Relaxed crystal structures

LiCu5Br6 (P3m1), relaxed in optB86b-vdW:
{"group": "P3m1", "cell": {"a": 3.951, "c": 19.794}, "sites": [["Li", "1a", 0, 0, 0], ["Cu", "1a", 0, 0, 0.3232], ["Cu", "1a", 0, 0, 0.6588], ["Cu", "1b", "1/3", "2/3", 0.2556], ["Cu", "1b", "1/3", "2/3", 0.5915], ["Cu", "1c", "2/3", "1/3", 0.9154], ["Br", "1a", 0, 0, 0.1988], ["Br", "1a", 0, 0, 0.5343], ["Br", "1a", 0, 0, 0.8698], ["Br", "1b", "1/3", "2/3", 0.3801], ["Br", "1b", "1/3", "2/3", 0.7158], ["Br", "1c", "2/3", "1/3", 0.0415]]}

CuBr (P4/nmm), relaxed in optB86b-vdW:
{"group": "P4/nmm", "origin": 1, "cell": {"a": 3.823, "c": 5.907}, "sites": [["Cu", "2a", 0, 0, 0], ["Br", "2c", 0, 0.5, 0.2776]]}

CuI (P4/nmm), relaxed in optB86b-vdW:
{"group": "P4/nmm", "origin": 1, "cell": {"a": 4.058, "c": 6.363}, "sites": [["Cu", "2a", 0, 0, 0], ["I", "2c", 0, 0.5, 0.2706]]}

CuI (P-3m1), relaxed in optB86b-vdW:
{"group": "P-3m1", "cell": {"a": 4.107, "c": 7.224}, "sites": [["Cu", "2d", "1/3", "2/3", 0.5922], ["I", "2d", "1/3", "2/3", 0.2328]]}

CuAuI2 (Pccm), relaxed in optB86b-vdW:
{"group": "Pccm", "cell": {"a": 5.347, "b": 6.571, "c": 6.67}, "sites": [["Cu", "2e", 0, 0, 0.25], ["Au", "2f", 0.5, 0, 0.25], ["I", "4q", 0.217, 0.2724, 0]]}

AgCuI2 (Pccm), relaxed in optB86b-vdW:
{"group": "Pccm", "cell": {"a": 5.977, "b": 6.387, "c": 6.066}, "sites": [["Cu", "2e", 0, 0, 0.25], ["Ag", "2f", 0.5, 0, 0.25], ["I", "4q", 0.2228, 0.2787, 0]]}

CuI (P63/mmc), relaxed in optB86b-vdW:
{"group": "P6_3/mmc", "cell": {"a": 4.384, "c": 6.595}, "sites": [["Cu", "2b", 0, 0, 0.25], ["I", "2c", "1/3", "2/3", 0.25]]}

Cu5AuI6 (C222), relaxed in optB86b-vdW:
{"group": "C222", "cell": {"a": 5.51, "b": 18.095, "c": 6.528}, "sites": [["Au", "2a", 0, 0, 0], ["Cu", "2b", 0, 0.5, 0], ["Cu", "4g", 0, 0.1531, 0], ["Cu", "4g", 0, 0.3431, 0], ["I", "8l", 0.2667, 0.0863, 0.2882], ["I", "4k", 0.25, 0.25, 0.7593]]}

AgCuI2 (P4/nmm), relaxed in optB86b-vdW:
{"group": "P4/nmm", "origin": 1, "cell": {"a": 4.208, "c": 12.856}, "sites": [["Cu", "2a", 0, 0, 0], ["Ag", "2b", 0, 0, 0.5], ["I", "2c", 0, 0.5, 0.1277], ["I", "2c", 0, 0.5, 0.6553]]}

Ag2Cu3AuI6 (P-4m2), relaxed in optB86b-vdW:
{"group": "P-4m2", "cell": {"a": 4.16, "c": 19.656}, "sites": [["Cu", "1a", 0, 0, 0], ["Au", "1b", 0.5, 0.5, 0], ["Cu", "2e", 0, 0, 0.3331], ["Ag", "2f", 0.5, 0.5, 0.3331], ["I", "2g", 0, 0.5, 0.0964], ["I", "2g", 0, 0.5, 0.4281], ["I", "2g", 0, 0.5, 0.7619]]}

CuI (R-3m), relaxed in optB86b-vdW:
{"group": "R-3m", "cell": {"a": 4.117, "c": 21.537}, "sites": [["Cu", "6c", 0, 0, 0.1354], ["I", "6c", 0, 0, 0.256]]}
